Relaxed structures: K2AgVCl6

Films of K2AgVCl6 with (10-10) faces were cut to different thicknesses. Each has the bulk's composition, and bare surfaces. Indices refer to the conventional cell of the ordered crystal (P-3m1). The in-plane lattice was held at the bulk's, and all atoms relaxed.

The (10-10) surface of K2AgVCl6 (P-3m1), 5.9 Å film, spin-polarized, relaxed in r2SCAN:
10
Lattice="6.9474 0 0 0 6.5876 0 0 0 16.9599" pbc="T T F"
Cl 3.474 1.83 6.567
K 0 2.006 6.895
Cl 1.765 4.644 7.454
Cl 5.182 4.644 7.454
Ag 3.474 0 8.48
V 3.474 3.294 8.48
Cl 1.765 1.943 9.506
Cl 5.182 1.943 9.506
K 0 4.582 10.065
Cl 3.474 4.757 10.393

The (10-10) surface of K2AgVCl6 (P-3m1), 5.9 Å film, spin-polarized, relaxed in PBEsol:
10
Lattice="6.8588 0 0 0 6.4645 0 0 0 16.9599" pbc="T T F"
Cl 3.429 1.765 6.601
K 0 1.93 6.938
Cl 1.744 4.549 7.439
Cl 5.115 4.549 7.439
Ag 3.429 0 8.48
V 3.429 3.232 8.48
Cl 1.744 1.915 9.521
Cl 5.115 1.915 9.521
K 0 4.535 10.022
Cl 3.429 4.699 10.359

The (10-10) surface of K2AgVCl6 (P-3m1), 11.9 Å film, spin-polarized, relaxed in r2SCAN:
20
Lattice="6.9474 0 0 0 6.5876 0 0 0 22.8997" pbc="T T F"
Cl 3.474 1.811 6.469
K 0 1.963 6.892
Cl 1.74 4.587 7.455
Cl 5.207 4.587 7.455
Ag 3.474 6.517 8.32
V 3.474 3.247 8.396
Cl 1.805 1.855 9.461
Cl 5.142 1.855 9.461
Cl 3.474 4.686 10.328
K 0 4.434 10.471
K 3.474 2.154 12.429
Cl 0 1.902 12.572
Cl 1.668 4.733 13.439
Cl 5.279 4.733 13.439
V 0 3.341 14.503
Ag 0 0.071 14.579
Cl 1.734 2.001 15.445
Cl 5.214 2.001 15.445
K 3.474 4.624 16.007
Cl 0 4.777 16.431

The (10-10) surface of K2AgVCl6 (P-3m1), 11.9 Å film, spin-polarized, relaxed in PBEsol:
20
Lattice="6.8588 0 0 0 6.4645 0 0 0 22.8997" pbc="T T F"
Cl 3.429 1.782 6.535
K 0 1.901 6.967
Cl 1.714 4.506 7.503
Cl 5.145 4.506 7.503
Ag 3.429 6.387 8.325
V 3.429 3.188 8.458
Cl 1.784 1.809 9.501
Cl 5.075 1.809 9.501
Cl 3.429 4.611 10.353
K 0 4.376 10.475
K 3.429 2.088 12.424
Cl 0 1.854 12.546
Cl 1.645 4.656 13.399
Cl 5.214 4.656 13.399
V 0 3.277 14.442
Ag 0 0.077 14.575
Cl 1.715 1.958 15.397
Cl 5.144 1.958 15.397
K 3.429 4.563 15.932
Cl 0 4.683 16.365

The (10-10) surface of K2AgVCl6 (P-3m1), 17.8 Å film, spin-polarized, relaxed in r2SCAN:
30
Lattice="6.9474 0 0 0 6.5876 0 0 0 28.8396" pbc="T T F"
Cl 3.474 1.821 6.417
K 0 1.973 6.839
Cl 1.74 4.595 7.409
Cl 5.207 4.595 7.409
V 3.474 3.252 8.347
Ag 3.474 6.522 8.271
Cl 1.806 1.858 9.406
Cl 5.142 1.858 9.406
Cl 3.474 4.687 10.284
K 0 4.43 10.424
K 3.474 2.136 12.393
Cl 0 1.867 12.484
Cl 1.692 4.666 13.426
Cl 5.255 4.666 13.426
Ag 0 0 14.42
V 0 3.294 14.42
Cl 1.692 1.922 15.413
Cl 5.255 1.922 15.413
K 3.474 4.452 16.447
Cl 0 4.72 16.356
K 0 2.157 18.416
Cl 3.474 1.901 18.556
Cl 1.806 4.73 19.433
Cl 5.142 4.73 19.433
V 3.474 3.335 20.492
Ag 3.474 0.066 20.568
Cl 1.74 1.993 21.431
Cl 5.207 1.993 21.431
K 0 4.615 22.001
Cl 3.474 4.767 22.422

The (10-10) surface of K2AgVCl6 (P-3m1), 17.8 Å film, spin-polarized, relaxed in PBEsol:
30
Lattice="6.8588 0 0 0 6.4645 0 0 0 28.8396" pbc="T T F"
Cl 3.429 1.792 6.531
K 0 1.91 6.962
Cl 1.714 4.514 7.508
Cl 5.145 4.514 7.508
Ag 3.429 6.39 8.322
V 3.429 3.191 8.459
Cl 1.785 1.807 9.494
Cl 5.074 1.807 9.494
Cl 3.429 4.606 10.361
K 0 4.379 10.477
K 3.429 2.073 12.435
Cl 0 1.847 12.497
Cl 1.674 4.598 13.442
Cl 5.185 4.598 13.442
Ag 0 0 14.42
V 0 3.232 14.42
Cl 1.674 1.866 15.397
Cl 5.185 1.866 15.397
Cl 0 4.618 16.343
K 3.429 4.391 16.405
K 0 2.085 18.363
Cl 3.429 1.859 18.479
Cl 1.785 4.657 19.346
Cl 5.074 4.657 19.346
V 3.429 3.274 20.381
Ag 3.429 0.074 20.518
Cl 1.714 1.951 21.331
Cl 5.145 1.951 21.331
K 0 4.555 21.878
Cl 3.429 4.672 22.309
